Relaxed crystal structures

Ga8As7N (F-43m), relaxed in r2SCAN+rVV10:
{"group": "F-43m", "cell": {"a": 11.017}, "sites": [["Ga", "16e", 0.1259, 0.1259, 0.1259], ["Ga", "16e", 0.6105, 0.6105, 0.6105], ["As", "4a", 0, 0, 0], ["As", "24g", 0.5013, 0.25, 0.25], ["N", "4b", 0.5, 0.5, 0.5]]}

Ga8Sb7N (F-43m), relaxed in r2SCAN+rVV10:
{"group": "F-43m", "cell": {"a": 11.827}, "sites": [["Ga", "16e", 0.1271, 0.1271, 0.1271], ["Ga", "16e", 0.6031, 0.6031, 0.6031], ["Sb", "4a", 0, 0, 0], ["Sb", "24g", 0.5042, 0.25, 0.25], ["N", "4b", 0.5, 0.5, 0.5]]}

Al8Sb7N (F-43m), relaxed in r2SCAN+rVV10:
{"group": "F-43m", "cell": {"a": 11.85}, "sites": [["Al", "16e", 0.127, 0.127, 0.127], ["Al", "16e", 0.6015, 0.6015, 0.6015], ["Sb", "4a", 0, 0, 0], ["Sb", "24g", 0.5053, 0.25, 0.25], ["N", "4b", 0.5, 0.5, 0.5]]}

In8As7N (F-43m), relaxed in r2SCAN+rVV10:
{"group": "F-43m", "cell": {"a": 11.887}, "sites": [["In", "16e", 0.1261, 0.1261, 0.1261], ["In", "16e", 0.611, 0.611, 0.611], ["As", "4a", 0, 0, 0], ["As", "24g", 0.5028, 0.25, 0.25], ["N", "4b", 0.5, 0.5, 0.5]]}

Al8As7N (F-43m), relaxed in r2SCAN+rVV10:
{"group": "F-43m", "cell": {"a": 10.994}, "sites": [["Al", "16e", 0.1261, 0.1261, 0.1261], ["Al", "16e", 0.6085, 0.6085, 0.6085], ["As", "4a", 0, 0, 0], ["As", "24g", 0.5031, 0.25, 0.25], ["N", "4b", 0.5, 0.5, 0.5]]}

Al8As7N (C2), no spin, relaxed in r2SCAN+rVV10:
{"group": "C2", "cell": {"a": 12.241, "b": 5.483, "c": 10.982, "beta": 116.39}, "sites": [["N", "2a", 0, 0, 0], ["As", "2b", 0, -0.008, 0.5], ["As", "4c", -0.0005, 0.4968, 0.235], ["As", "4c", 0.2429, 0.4947, 0.1114], ["As", "4c", 0.2419, -0.0027, 0.3617], ["Al", "4c", 0.107, 0.7959, 0.95], ["Al", "4c", 0.1065, 0.2097, 0.1527], ["Al", "4c", 0.1286, 0.7324, 0.4382], ["Al", "4c", 0.1283, 0.2411, 0.695]]}

Al8Sb7N (C2), relaxed in r2SCAN+rVV10:
{"group": "C2", "cell": {"a": 13.146, "b": 5.896, "c": 11.842, "beta": 116.21}, "sites": [["N", "2a", 0, 0, 0], ["Sb", "2b", 0, -0.0103, 0.5], ["Sb", "4c", -0.0013, 0.497, 0.2301], ["Sb", "4c", 0.2397, 0.4923, 0.1067], ["Sb", "4c", 0.2382, -0.0021, 0.3568], ["Al", "4c", 0.101, 0.8111, 0.9541], ["Al", "4c", 0.099, 0.1962, 0.1408], ["Al", "4c", 0.13, 0.7256, 0.439], ["Al", "4c", 0.1298, 0.2376, 0.6973]]}

Al8Sb7N (F-43m), relaxed in PBEsol:
{"group": "F-43m", "cell": {"a": 11.832}, "sites": [["Al", "16e", 0.1277, 0.1277, 0.1277], ["Al", "16e", 0.6003, 0.6003, 0.6003], ["Sb", "4a", 0, 0, 0], ["Sb", "24g", 0.5075, 0.25, 0.25], ["N", "4b", 0.5, 0.5, 0.5]]}
